Relaxed structures: P-3m1 TiSe2(0001) on Pnma Ni2Si(100)

12 cells of TiSe2(0001) on 5 of Ni2Si(100), with [11-20] along [001]; the film is strained by +0.4% and −1.4% in the plane and +1.0% along its normal. The learned potential PET-MAD placed the film on the substrate, for up to three pairs of terminations. DFT then relaxed up to 6 Å on each side of the interface, with the rest of the substrate held and the rest of the film rigid, and the same atoms of each slab alone.

The interface (100 Ni, 48 Se, 50 Si and 24 Ti atoms), relaxed in r2SCAN+rVV10:
222
Lattice="0 6.9961 0 -18.4899 0 0 0 0 35.84" pbc="T T F"
Ni -17.566 0.457 6.902
Ni -13.868 0.457 6.902
Ni -10.17 0.457 6.902
Ni -6.472 0.457 6.902
Ni -2.774 0.457 6.902
Si -17.565 2.733 6.987
Si -13.867 2.733 6.987
Si -10.169 2.733 6.987
Si -6.471 2.733 6.987
Si -2.773 2.733 6.987
Si -15.717 6.284 7.366
Si -12.019 6.284 7.366
Si -8.321 6.284 7.366
Si -4.623 6.284 7.366
Si -0.925 6.284 7.366
Ni -15.717 3.982 7.496
Ni -12.019 3.982 7.496
Ni -8.321 3.982 7.496
Ni -4.623 3.982 7.496
Ni -0.925 3.982 7.496
Ni -15.717 1.614 8.058
Ni -12.019 1.614 8.058
Ni -8.321 1.614 8.058
Ni -4.623 1.614 8.058
Ni -0.925 1.614 8.058
Ni -17.565 5.438 8.459
Ni -13.867 5.438 8.459
Ni -10.169 5.438 8.459
Ni -6.471 5.438 8.459
Ni -2.773 5.438 8.459
Si -17.564 0.747 9.22
Si -13.866 0.747 9.22
Si -10.168 0.747 9.22
Si -6.47 0.747 9.22
Si -2.772 0.747 9.22
Ni -17.565 3.05 9.258
Ni -13.867 3.05 9.258
Ni -10.169 3.05 9.258
Ni -6.471 3.05 9.258
Ni -2.773 3.05 9.258
Si -15.715 4.261 9.765
Si -12.017 4.261 9.765
Si -8.319 4.261 9.765
Si -4.621 4.261 9.765
Si -0.923 4.261 9.765
Ni -15.716 6.555 9.844
Ni -12.018 6.555 9.844
Ni -8.32 6.555 9.844
Ni -4.622 6.555 9.844
Ni -0.924 6.555 9.844
Ni -15.717 1.965 10.552
Ni -12.019 1.965 10.552
Ni -8.321 1.965 10.552
Ni -4.623 1.965 10.552
Ni -0.925 1.965 10.552
Ni -17.566 4.97 10.956
Ni -13.868 4.97 10.956
Ni -10.17 4.97 10.956
Ni -6.472 4.97 10.956
Ni -2.774 4.97 10.956
Ni -17.566 0.415 11.529
Ni -13.868 0.415 11.529
Ni -10.17 0.415 11.529
Ni -6.472 0.415 11.529
Ni -2.774 0.415 11.529
Si -17.565 2.7 11.735
Si -13.867 2.7 11.735
Si -10.169 2.7 11.735
Si -6.471 2.7 11.735
Si -2.773 2.7 11.735
Si -15.716 6.198 12.139
Si -12.018 6.198 12.139
Si -8.32 6.198 12.139
Si -4.622 6.198 12.139
Si -0.924 6.198 12.139
Ni -15.716 3.917 12.325
Ni -12.018 3.917 12.325
Ni -8.32 3.917 12.325
Ni -4.622 3.917 12.325
Ni -0.924 3.917 12.325
Ni -15.72 1.437 12.976
Ni -11.974 1.412 12.983
Ni -8.335 1.398 13.006
Ni -4.645 1.427 13.006
Ni -0.928 1.425 12.967
Ni -17.566 5.548 13.402
Ni -13.857 5.521 13.405
Ni -2.773 5.543 13.411
Ni -10.167 5.585 13.408
Ni -6.484 5.561 13.401
Ni -17.577 3.083 13.971
Ni -13.858 3.058 13.992
Ni -10.162 3.074 13.968
Ni -6.483 3.056 13.966
Ni -2.773 3.063 13.978
Si -13.848 0.78 14.121
Si -17.564 0.81 14.188
Si -2.785 0.802 14.189
Si -10.163 0.803 14.337
Si -6.488 0.806 14.277
Si -8.326 4.245 14.647
Si -15.719 4.269 14.609
Si -4.604 4.26 14.562
Si -0.933 4.267 14.646
Si -12.012 4.247 14.652
Ni -15.712 6.555 14.746
Ni -12.028 6.53 14.836
Ni -0.924 6.548 14.759
Ni -4.627 6.558 14.778
Ni -8.316 6.531 14.87
Ni -11.982 2.024 15.417
Ni -15.752 2.097 15.415
Ni -0.927 2.053 15.377
Ni -8.34 2.017 15.457
Ni -4.652 2.114 15.509
Ni -6.375 4.854 15.786
Ni -10.174 5.005 15.824
Ni -17.548 4.894 15.861
Ni -13.929 4.945 15.887
Ni -2.82 4.875 15.879
Ni -13.908 0.466 16.304
Ni -17.535 0.352 16.374
Ni -2.78 0.371 16.37
Ni -6.447 0.389 16.484
Ni -10.217 0.415 16.579
Si -17.601 2.621 16.834
Si -13.911 2.711 16.817
Si -2.74 2.604 16.858
Si -6.425 2.706 17.016
Ni -8.357 3.936 17.02
Ni -12.01 3.957 17.038
Si -15.635 6.136 17.035
Si -4.637 6.116 17.044
Si -0.887 6.242 17.031
Si -10.185 2.637 17.109
Ni -0.925 3.962 17.197
Si -12.159 6.26 17.186
Si -8.347 6.259 17.189
Ni -15.779 3.866 17.377
Ni -4.507 3.845 17.517
Ni -0.918 1.454 17.684
Ni -15.779 1.367 17.753
Ni -12.189 1.536 17.802
Ni -4.534 1.297 17.888
Ni -8.194 1.513 17.85
Ni -6.54 5.234 18.055
Ni -10.242 5.392 18.246
Ni -17.504 5.523 18.318
Ni -2.723 5.666 18.271
Ni -13.99 6.882 18.711
Se -16.117 3.497 19.745
Se -16.2 0.07 19.77
Se -0.896 5.081 19.782
Se -0.844 1.649 19.914
Se -4.022 3.487 19.871
Se -3.984 6.978 19.912
Se -13.019 1.749 19.963
Se -13.073 5.149 19.965
Se -7.178 1.697 20.053
Se -10.026 3.502 20.097
Se -10.036 6.928 20.109
Se -7.065 5.218 20.213
Ti -17.244 5.212 21.313
Ti -17.234 1.768 21.418
Ti -1.914 3.387 21.445
Ti -1.882 6.931 21.442
Ti -5.014 1.728 21.473
Ti -14.196 3.482 21.5
Ti -14.118 6.928 21.485
Ti -11.111 1.722 21.631
Ti -11.11 5.225 21.641
Ti -4.986 5.193 21.61
Ti -8.097 3.442 21.722
Ti -8.066 6.962 21.741
Se -15.236 1.706 22.939
Se -18.285 3.499 22.858
Se -15.278 5.231 22.931
Se -18.254 6.954 22.853
Se -2.874 1.674 22.954
Se -2.834 5.177 22.956
Se -5.928 3.426 23.086
Se -12.207 3.452 23.084
Se -12.2 6.964 23.108
Se -5.914 6.984 23.087
Se -9.101 1.709 23.208
Se -9.088 5.205 23.213
Se -13.175 1.709 26.07
Se -7.012 1.709 26.07
Se -0.849 1.709 26.07
Se -16.257 3.458 26.07
Se -10.094 3.458 26.07
Se -3.93 3.458 26.07
Se -13.175 5.207 26.07
Se -7.012 5.207 26.07
Se -0.849 5.207 26.07
Se -16.257 6.956 26.07
Se -10.094 6.956 26.07
Se -3.93 6.956 26.07
Ti -17.295 1.697 27.597
Ti -11.132 1.697 27.597
Ti -4.969 1.697 27.597
Ti -14.214 3.446 27.597
Ti -8.05 3.446 27.597
Ti -1.887 3.446 27.597
Ti -17.295 5.195 27.597
Ti -11.132 5.195 27.597
Ti -4.969 5.195 27.597
Ti -14.214 6.944 27.597
Ti -8.05 6.944 27.597
Ti -1.887 6.944 27.597
Se -15.246 1.707 29.122
Se -9.083 1.707 29.122
Se -2.919 1.707 29.122
Se -18.328 3.456 29.122
Se -12.164 3.456 29.122
Se -6.001 3.456 29.122
Se -15.246 5.205 29.122
Se -9.083 5.205 29.122
Se -2.919 5.205 29.122
Se -18.328 6.954 29.122
Se -12.164 6.954 29.122
Se -6.001 6.954 29.122

The strained slab of P-3m1 TiSe2(0001) alone (48 Se and 24 Ti atoms), relaxed in r2SCAN+rVV10:
72
Lattice="0 6.9961 0 -18.4899 0 0 0 0 22.4" pbc="T T F"
Se -13.167 1.728 6.549
Se -0.841 1.728 6.549
Se -16.249 3.478 6.548
Se -3.924 3.478 6.549
Se -13.166 5.227 6.549
Se -0.841 5.226 6.549
Se -16.249 6.976 6.548
Se -10.085 6.976 6.55
Se -3.923 6.976 6.549
Se -7.005 1.729 6.551
Se -10.085 3.478 6.55
Se -7.005 5.226 6.551
Ti -17.282 1.723 8.077
Ti -11.118 1.724 8.079
Ti -4.957 1.722 8.079
Ti -14.201 3.474 8.077
Ti -8.037 3.477 8.083
Ti -1.875 3.477 8.078
Ti -17.284 5.222 8.078
Ti -11.119 5.221 8.08
Ti -4.955 5.221 8.079
Ti -14.201 6.972 8.079
Ti -8.037 6.974 8.079
Ti -1.875 6.975 8.078
Se -15.233 1.73 9.602
Se -9.069 1.729 9.604
Se -2.905 1.73 9.602
Se -18.314 3.48 9.602
Se -12.151 3.479 9.604
Se -5.987 3.479 9.605
Se -15.232 5.228 9.602
Se -9.069 5.228 9.604
Se -2.905 5.228 9.603
Se -18.314 6.978 9.603
Se -12.151 6.978 9.603
Se -5.987 6.978 9.604
Se -13.19 1.731 12.67
Se -7.027 1.731 12.67
Se -0.864 1.731 12.67
Se -16.272 3.48 12.67
Se -10.108 3.48 12.67
Se -3.945 3.48 12.67
Se -13.19 5.229 12.67
Se -7.027 5.229 12.67
Se -0.864 5.229 12.67
Se -16.272 6.978 12.67
Se -10.108 6.978 12.67
Se -3.945 6.978 12.67
Ti -17.31 1.719 14.197
Ti -11.147 1.719 14.197
Ti -4.984 1.719 14.197
Ti -14.229 3.468 14.197
Ti -8.065 3.468 14.197
Ti -1.902 3.468 14.197
Ti -17.31 5.218 14.197
Ti -11.147 5.218 14.197
Ti -4.984 5.218 14.197
Ti -14.229 6.967 14.197
Ti -8.065 6.967 14.197
Ti -1.902 6.967 14.197
Se -15.261 1.729 15.722
Se -9.098 1.729 15.722
Se -2.934 1.729 15.722
Se -18.343 3.478 15.722
Se -12.179 3.478 15.722
Se -6.016 3.478 15.722
Se -15.261 5.227 15.722
Se -9.098 5.227 15.722
Se -2.934 5.227 15.722
Se -18.343 6.976 15.722
Se -12.179 6.976 15.722
Se -6.016 6.976 15.722

The interface (100 Ni, 48 Se, 50 Si and 24 Ti atoms), relaxed in r2SCAN+rVV10:
222
Lattice="0 6.9961 0 -18.4899 0 0 0 0 35.84" pbc="T T F"
Ni -17.565 4.843 6.686
Ni -13.867 4.843 6.686
Ni -10.169 4.843 6.686
Ni -6.471 4.843 6.686
Ni -2.773 4.843 6.686
Ni -17.564 0.346 7.305
Ni -13.866 0.346 7.305
Ni -10.167 0.346 7.305
Ni -6.47 0.346 7.305
Ni -2.772 0.346 7.305
Si -17.563 2.627 7.339
Si -13.865 2.627 7.339
Si -10.167 2.627 7.339
Si -6.469 2.627 7.339
Si -2.771 2.627 7.339
Si -15.714 6.073 7.39
Si -12.016 6.073 7.39
Si -8.318 6.073 7.39
Si -4.62 6.073 7.39
Si -0.922 6.073 7.39
Ni -15.715 3.864 7.996
Ni -12.017 3.864 7.996
Ni -8.319 3.864 7.996
Ni -4.621 3.864 7.996
Ni -0.923 3.864 7.996
Ni -15.715 1.465 8.463
Ni -12.017 1.465 8.463
Ni -8.319 1.465 8.463
Ni -4.621 1.465 8.463
Ni -0.923 1.465 8.463
Ni -17.563 5.466 8.987
Ni -13.865 5.466 8.987
Ni -10.167 5.466 8.987
Ni -6.469 5.466 8.987
Ni -2.771 5.466 8.987
Ni -17.565 3.023 9.629
Ni -13.867 3.023 9.629
Ni -10.169 3.023 9.629
Ni -6.471 3.023 9.629
Ni -2.773 3.023 9.629
Si -17.563 0.732 9.666
Si -13.865 0.732 9.666
Si -10.167 0.732 9.666
Si -6.469 0.732 9.666
Si -2.771 0.732 9.666
Si -15.715 4.254 10.229
Si -12.017 4.254 10.229
Si -8.319 4.254 10.229
Si -4.621 4.254 10.229
Si -0.923 4.254 10.229
Ni -15.715 6.543 10.315
Ni -12.017 6.543 10.315
Ni -8.319 6.543 10.315
Ni -4.621 6.543 10.315
Ni -0.923 6.543 10.315
Ni -15.718 1.973 10.96
Ni -12.02 1.973 10.96
Ni -8.322 1.973 10.96
Ni -4.624 1.973 10.96
Ni -0.926 1.973 10.96
Ni -17.566 4.97 11.402
Ni -13.868 4.97 11.402
Ni -10.17 4.97 11.402
Ni -6.472 4.97 11.402
Ni -2.774 4.97 11.402
Ni -17.565 0.418 11.981
Ni -13.867 0.418 11.981
Ni -10.169 0.418 11.981
Ni -6.471 0.418 11.981
Ni -2.773 0.418 11.981
Si -17.565 2.7 12.167
Si -13.867 2.7 12.167
Si -10.169 2.7 12.167
Si -6.471 2.7 12.167
Si -2.773 2.7 12.167
Si -15.716 6.198 12.571
Si -12.018 6.198 12.571
Si -8.32 6.198 12.571
Si -4.622 6.198 12.571
Si -0.924 6.198 12.571
Ni -15.716 3.917 12.757
Ni -12.018 3.917 12.757
Ni -8.32 3.917 12.757
Ni -4.622 3.917 12.757
Ni -0.924 3.917 12.757
Ni -12.017 1.438 13.415
Ni -8.326 1.44 13.414
Ni -15.689 1.454 13.399
Ni -4.649 1.452 13.4
Ni -0.931 1.454 13.359
Ni -17.562 5.495 13.821
Ni -13.847 5.525 13.846
Ni -6.496 5.524 13.848
Ni -2.779 5.498 13.822
Ni -10.167 5.56 13.866
Ni -17.559 3.056 14.422
Ni -13.847 3.063 14.439
Ni -10.172 3.1 14.398
Ni -6.492 3.062 14.438
Ni -2.789 3.057 14.417
Si -17.558 0.775 14.504
Si -2.79 0.777 14.529
Si -13.861 0.795 14.626
Si -6.481 0.795 14.62
Si -10.17 0.839 14.66
Si -15.709 4.223 15.074
Si -4.632 4.221 15.072
Si -12.007 4.28 15.107
Si -8.336 4.278 15.107
Si -0.932 4.258 15.069
Ni -15.718 6.523 15.127
Ni -4.627 6.521 15.13
Ni -0.931 6.549 15.089
Ni -12.013 6.57 15.208
Ni -8.33 6.568 15.213
Ni -0.935 2.028 15.736
Ni -15.717 1.997 15.848
Ni -4.623 1.999 15.856
Ni -11.964 2.082 15.873
Ni -8.374 2.084 15.87
Ni -17.558 4.887 16.302
Ni -13.906 4.906 16.344
Ni -6.431 4.887 16.343
Ni -2.793 4.891 16.311
Ni -10.175 4.894 16.421
Ni -17.564 0.33 16.68
Ni -2.802 0.34 16.716
Ni -13.947 0.333 16.816
Ni -6.412 0.317 16.801
Ni -10.173 0.428 16.869
Si -17.624 2.591 17.167
Si -13.882 2.585 17.225
Si -6.457 2.581 17.237
Si -2.73 2.576 17.2
Si -0.933 6.14 17.339
Si -15.776 6.073 17.41
Si -4.59 6.07 17.413
Si -12.023 6.166 17.45
Si -8.328 6.161 17.46
Si -10.168 2.637 17.601
Ni -15.753 3.784 17.649
Ni -4.582 3.783 17.672
Ni -12.1 3.909 17.739
Ni -8.245 3.91 17.734
Ni -0.933 3.899 17.653
Ni -0.919 1.331 17.97
Ni -8.202 1.347 18.15
Ni -12.132 1.351 18.162
Ni -15.915 1.295 18.274
Ni -4.56 1.28 18.303
Se -4.079 3.036 19.984
Se -16.095 3.06 19.986
Se -0.902 4.641 19.977
Se -16.139 6.53 20.006
Se -4.052 6.522 20.009
Se -0.884 1.216 20.165
Se -13.026 4.646 20.163
Se -7.274 4.659 20.18
Se -13.047 1.211 20.266
Se -7.25 1.198 20.26
Se -10.134 2.932 20.422
Se -10.149 6.446 20.387
Ti -17.355 4.705 21.544
Ti -17.228 1.245 21.559
Ti -5.087 1.228 21.592
Ti -2.006 2.988 21.619
Ti -5.174 4.719 21.604
Ti -1.948 6.445 21.584
Ti -14.114 6.428 21.688
Ti -14.131 2.983 21.763
Ti -8.121 2.957 21.931
Ti -11.132 4.698 21.915
Ti -8.136 6.414 21.88
Ti -11.103 1.177 21.962
Se -18.344 2.987 23.044
Se -18.339 6.48 23.025
Se -15.267 1.199 23.133
Se -2.961 1.208 23.083
Se -15.317 4.724 23.103
Se -2.999 4.728 23.067
Se -5.963 2.977 23.215
Se -5.978 6.482 23.192
Se -9.075 1.184 23.446
Se -12.229 2.954 23.392
Se -9.101 4.697 23.442
Se -12.248 6.434 23.38
Se -13.224 1.209 26.272
Se -7.06 1.209 26.272
Se -0.897 1.209 26.272
Se -16.305 2.958 26.272
Se -10.142 2.958 26.272
Se -3.979 2.958 26.272
Se -13.224 4.707 26.272
Se -7.06 4.707 26.272
Se -0.897 4.707 26.272
Se -16.305 6.457 26.272
Se -10.142 6.457 26.272
Se -3.979 6.457 26.272
Ti -17.344 1.197 27.798
Ti -11.18 1.197 27.798
Ti -5.017 1.197 27.798
Ti -14.262 2.946 27.798
Ti -8.099 2.946 27.798
Ti -1.935 2.946 27.798
Ti -17.344 4.696 27.798
Ti -11.18 4.696 27.798
Ti -5.017 4.696 27.798
Ti -14.262 6.445 27.798
Ti -8.099 6.445 27.798
Ti -1.935 6.445 27.798
Se -15.294 1.207 29.323
Se -9.131 1.207 29.323
Se -2.968 1.207 29.323
Se -18.376 2.956 29.323
Se -12.213 2.956 29.323
Se -6.049 2.956 29.323
Se -15.294 4.705 29.323
Se -9.131 4.705 29.323
Se -2.968 4.705 29.323
Se -18.376 6.454 29.323
Se -12.213 6.454 29.323
Se -6.049 6.454 29.323

The interface (100 Ni, 48 Se, 50 Si and 24 Ti atoms), relaxed in r2SCAN+rVV10:
222
Lattice="0 6.9961 0 -18.4899 0 0 0 0 35.84" pbc="T T F"
Ni -15.714 1.722 6.682
Ni -12.016 1.722 6.682
Ni -8.318 1.722 6.682
Ni -4.62 1.722 6.682
Ni -0.922 1.722 6.682
Ni -17.564 4.984 6.967
Ni -13.866 4.984 6.967
Ni -10.168 4.984 6.967
Ni -6.47 4.984 6.967
Ni -2.772 4.984 6.967
Si -17.564 2.739 7.518
Si -13.866 2.739 7.518
Si -10.168 2.739 7.518
Si -6.47 2.739 7.518
Si -2.772 2.739 7.518
Si -15.714 6.193 7.612
Si -12.017 6.193 7.612
Si -8.319 6.193 7.612
Si -4.62 6.193 7.612
Si -0.922 6.193 7.612
Ni -17.564 0.436 7.731
Ni -13.866 0.436 7.731
Ni -10.168 0.436 7.731
Ni -6.47 0.436 7.731
Ni -2.772 0.436 7.731
Ni -15.714 3.917 8.222
Ni -12.016 3.917 8.222
Ni -8.318 3.917 8.222
Ni -4.62 3.917 8.222
Ni -0.922 3.917 8.222
Ni -15.715 1.501 8.999
Ni -12.017 1.501 8.999
Ni -8.319 1.501 8.999
Ni -4.621 1.501 8.999
Ni -0.923 1.501 8.999
Ni -17.563 5.511 9.323
Ni -13.865 5.511 9.323
Ni -10.167 5.511 9.323
Ni -6.469 5.511 9.323
Ni -2.771 5.511 9.323
Ni -17.564 3.04 9.884
Ni -13.866 3.04 9.884
Ni -10.168 3.04 9.884
Ni -6.471 3.04 9.884
Ni -2.772 3.04 9.884
Si -17.564 0.74 10.11
Si -13.866 0.74 10.11
Si -10.168 0.74 10.11
Si -6.47 0.74 10.11
Si -2.772 0.74 10.11
Si -15.715 4.264 10.491
Si -12.017 4.264 10.491
Si -8.319 4.264 10.491
Si -4.621 4.264 10.491
Si -0.923 4.264 10.491
Ni -15.715 6.542 10.744
Ni -12.017 6.542 10.744
Ni -8.319 6.542 10.744
Ni -4.621 6.542 10.744
Ni -0.923 6.542 10.744
Ni -15.718 2.028 11.367
Ni -12.02 2.028 11.367
Ni -8.322 2.028 11.367
Ni -4.624 2.028 11.367
Ni -0.926 2.028 11.367
Ni -17.565 4.943 11.753
Ni -13.867 4.943 11.753
Ni -10.169 4.943 11.753
Ni -6.471 4.943 11.753
Ni -2.773 4.943 11.753
Ni -17.565 0.418 12.383
Ni -13.867 0.418 12.383
Ni -10.169 0.418 12.383
Ni -6.471 0.418 12.383
Ni -2.773 0.418 12.383
Si -17.565 2.7 12.569
Si -13.867 2.7 12.569
Si -10.169 2.7 12.569
Si -6.471 2.7 12.569
Si -2.773 2.7 12.569
Si -15.717 6.193 12.969
Si -12.013 6.19 12.984
Si -8.321 6.196 12.978
Si -4.621 6.195 12.977
Si -0.929 6.19 12.984
Ni -15.717 3.91 13.174
Ni -12.016 3.906 13.199
Ni -8.322 3.913 13.197
Ni -4.62 3.912 13.196
Ni -0.927 3.907 13.2
Ni -11.954 1.428 13.815
Ni -8.378 1.437 13.83
Ni -4.562 1.437 13.831
Ni -0.989 1.428 13.816
Ni -15.716 1.464 13.785
Ni -17.552 5.477 14.176
Ni -13.88 5.482 14.172
Ni -10.156 5.534 14.207
Ni -6.468 5.508 14.209
Ni -2.786 5.537 14.207
Ni -17.575 3.063 14.849
Ni -13.861 3.066 14.847
Ni -6.474 3.084 14.84
Si -17.578 0.759 14.93
Si -13.854 0.763 14.935
Ni -10.162 3.073 14.855
Ni -2.777 3.074 14.856
Si -6.469 0.817 14.959
Si -10.164 0.78 15.252
Si -2.777 0.781 15.26
Si -12.013 4.228 15.511
Si -0.93 4.228 15.518
Si -15.718 4.251 15.482
Si -8.338 4.262 15.509
Si -4.604 4.261 15.505
Ni -12.038 6.523 15.501
Ni -0.903 6.524 15.499
Ni -15.716 6.553 15.463
Ni -8.29 6.563 15.52
Ni -4.648 6.563 15.526
Ni -12.014 1.919 16.288
Ni -0.928 1.921 16.291
Ni -15.718 1.977 16.252
Ni -8.261 2.019 16.349
Ni -4.679 2.026 16.341
Ni -6.474 4.978 16.731
Ni -17.575 5.112 16.672
Ni -13.859 5.106 16.662
Ni -10.21 5.2 16.702
Ni -2.729 5.203 16.703
Ni -17.571 0.513 17.183
Ni -13.859 0.493 17.179
Ni -6.468 0.473 17.219
Si -17.534 2.814 17.336
Si -13.903 2.796 17.336
Si -10.185 2.84 17.258
Si -2.751 2.829 17.262
Ni -10.106 0.546 17.632
Ni -2.85 0.536 17.648
Si -6.468 2.753 17.715
Si -8.267 6.201 17.729
Si -4.686 6.19 17.734
Si -15.722 6.329 17.732
Si -12.053 6.213 17.809
Si -0.883 6.242 17.804
Ni -12.049 3.877 17.891
Ni -0.901 3.895 17.921
Ni -15.713 4.018 17.897
Ni -8.41 3.978 17.975
Ni -4.528 3.974 17.954
Se -15.68 0.769 20.112
Se -9.55 0.8 20.102
Se -3.34 0.795 20.11
Se -0.334 2.644 20.115
Se -12.536 2.715 20.13
Se -15.667 4.275 20.198
Se -9.39 4.283 20.21
Se -3.49 4.286 20.181
Se -12.535 6.132 20.219
Se -0.3 6.136 20.203
Se -6.441 2.545 20.255
Se -6.436 6.088 20.27
Ti -13.639 0.903 21.686
Ti -1.36 0.87 21.727
Ti -16.799 2.577 21.694
Ti -1.366 4.324 21.707
Ti -16.684 6.088 21.723
Ti -10.441 6.085 21.741
Ti -7.446 0.797 21.78
Ti -4.375 2.549 21.77
Ti -10.498 2.576 21.758
Ti -13.613 4.322 21.76
Ti -7.414 4.328 21.83
Ti -4.388 6.064 21.784
Se -17.755 0.826 23.205
Se -11.571 0.832 23.199
Se -14.676 2.599 23.201
Se -17.762 4.328 23.2
Se -11.548 4.339 23.22
Se -14.633 6.126 23.198
Se -2.322 6.089 23.241
Se -5.414 0.818 23.281
Se -8.49 2.557 23.282
Se -2.331 2.592 23.258
Se -5.37 4.304 23.308
Se -8.486 6.069 23.306
Se -15.674 0.828 26.237
Se -9.511 0.828 26.237
Se -3.347 0.828 26.237
Se -12.592 2.576 26.237
Se -6.429 2.576 26.237
Se -0.266 2.576 26.237
Se -15.674 4.325 26.237
Se -9.511 4.325 26.237
Se -3.347 4.325 26.237
Se -12.592 6.075 26.237
Se -6.429 6.075 26.237
Se -0.266 6.075 26.237
Ti -13.631 0.816 27.763
Ti -7.467 0.816 27.763
Ti -1.304 0.816 27.763
Ti -16.712 2.565 27.763
Ti -10.549 2.565 27.763
Ti -4.386 2.565 27.763
Ti -13.631 4.314 27.763
Ti -7.467 4.314 27.763
Ti -1.304 4.314 27.763
Ti -16.712 6.063 27.763
Ti -10.549 6.063 27.763
Ti -4.386 6.063 27.763
Se -17.745 0.825 29.288
Se -11.581 0.825 29.288
Se -5.418 0.825 29.288
Se -14.663 2.574 29.288
Se -8.5 2.574 29.288
Se -2.336 2.574 29.288
Se -17.745 4.323 29.288
Se -11.581 4.323 29.288
Se -5.418 4.323 29.288
Se -14.663 6.072 29.288
Se -8.5 6.072 29.288
Se -2.336 6.072 29.288
